Relaxed surfaces of SiTiMn2 (Fm-3m)

Miller indices refer to the conventional cell with roughly a = 5.7 Å. A slab's termination, or an adsorbate's site, needn't be the most stable one. Unless it was free, the lattice is the bulk crystal's, which may come from another functional.

A (100) slab (8 Mn, 4 Si and 4 Ti atoms, net moment 12.3 μB), relaxed in r2SCAN with the first 8 atoms held:
16
Lattice="4.066 0 0 0 4.066 0 0 0 24.7627" pbc="T T F"
Mn 2.033 0 10.225
Mn 0 2.033 10.225
Si 0 0 11.663
Ti 2.033 2.033 11.663
Mn 2.033 0 13.1
Mn 0 2.033 13.1
Ti 0 0 14.538
Si 2.033 2.033 14.538
Mn 2.033 0 7.082
Mn 0 2.033 7.082
Ti 0 0 8.745
Si 2.033 2.033 8.771
Mn 2.033 0 15.985
Mn 0 2.033 15.985
Si 0 0 17.222
Ti 2.033 2.033 17.374

A (110) slab (12 Mn, 6 Si and 6 Ti atoms, net moment 17.3 μB), relaxed in r2SCAN:
24
Lattice="4.066 0 0 0 5.7501 0 0 0 24.8649" pbc="T T F"
Mn 2.033 1.395 7.33
Ti 0 2.875 7.294
Mn 2.033 4.355 7.33
Si 0 0 7.392
Ti 2.033 0 9.412
Mn 0 1.467 9.367
Si 2.033 2.875 9.401
Mn 0 4.283 9.367
Si 0 0 11.413
Mn 2.033 1.442 11.427
Ti 0 2.875 11.419
Mn 2.033 4.308 11.427
Ti 2.033 0 13.446
Mn 0 1.433 13.438
Mn 0 4.317 13.438
Si 2.033 2.875 13.452
Si 0 0 15.464
Mn 2.033 1.408 15.498
Ti 0 2.875 15.453
Mn 2.033 4.342 15.498
Mn 0 1.48 17.534
Si 2.033 2.875 17.473
Mn 0 4.27 17.534
Ti 2.033 0 17.571

A (111) slab (8 Mn, 4 Si and 4 Ti atoms, net moment 11.8 μB), relaxed in r2SCAN with the first 6 atoms held:
16
Lattice="4.066 0 0 -2.033 3.5212 0 0 0 27.1494" pbc="T T F"
Mn 0 0 11.5
Si 0 2.347 12.33
Mn 2.033 1.174 13.16
Ti 0 0 13.99
Mn 0 2.347 14.82
Si 2.033 1.174 15.65
Ti 0 2.347 7.315
Mn 2.033 1.174 8.261
Si 0 0 8.962
Mn 0 2.347 9.768
Ti 2.033 1.174 10.69
Mn 0 0 16.459
Ti 0 2.347 17.287
Mn 2.033 1.174 18.259
Si 0 0 18.868
Mn 0 2.347 19.775

A (331) slab (32 Mn, 16 Si and 16 Ti atoms, net moment 51.5 μB), relaxed in r2SCAN:
64
Lattice="4.066 0 0 0 17.7231 0 0 0 25.2534" pbc="T T F"
Ti 0 3.255 7.466
Mn 2.033 1.402 7.631
Mn 0 10.29 7.692
Si 0 0.039 8.071
Si 2.033 8.824 8.113
Mn 2.033 16.358 8.208
Mn 0 7.412 8.277
Ti 2.033 5.956 8.604
Ti 0 14.904 8.622
Mn 2.033 13.395 8.856
Mn 0 4.688 9.148
Si 2.033 3.292 9.401
Si 0 12.09 9.431
Mn 0 1.96 9.548
Mn 2.033 10.739 9.59
Ti 2.033 0.496 9.974
Ti 0 9.311 10.015
Mn 2.033 7.895 10.338
Mn 0 16.753 10.264
Si 2.033 15.381 10.606
Si 0 6.551 10.711
Mn 0 14.01 10.919
Mn 2.033 5.163 10.995
Ti 2.033 12.575 11.314
Ti 0 3.713 11.377
Mn 2.033 2.34 11.625
Mn 0 11.171 11.642
Si 0 0.951 11.924
Si 2.033 9.808 11.998
Mn 2.033 17.25 12.239
Mn 0 8.394 12.33
Ti 0 15.853 12.576
Ti 2.033 7 12.677
Mn 2.033 14.46 12.923
Mn 0 5.603 13.014
Si 2.033 4.18 13.33
Si 0 13.045 13.255
Mn 0 2.79 13.629
Mn 2.033 11.683 13.611
Ti 2.033 1.418 13.877
Ti 0 10.278 13.939
Mn 2.033 8.844 14.334
Mn 0 17.691 14.259
Si 2.033 16.302 14.542
Si 0 7.473 14.647
Mn 0 14.958 14.916
Mn 2.033 6.101 14.99
Ti 2.033 13.543 15.238
Ti 0 4.634 15.28
Mn 2.033 3.17 15.705
Mn 0 12.114 15.663
Si 2.033 10.763 15.822
Si 0 1.839 15.853
Mn 2.033 0.442 16.106
Mn 0 9.459 16.397
Ti 2.033 7.95 16.631
Ti 0 16.897 16.649
Mn 0 6.495 17.045
Mn 2.033 15.441 16.976
Si 0 14.03 17.14
Si 2.033 5.092 17.183
Mn 0 3.729 17.623
Mn 2.033 12.564 17.561
Ti 2.033 1.875 17.788
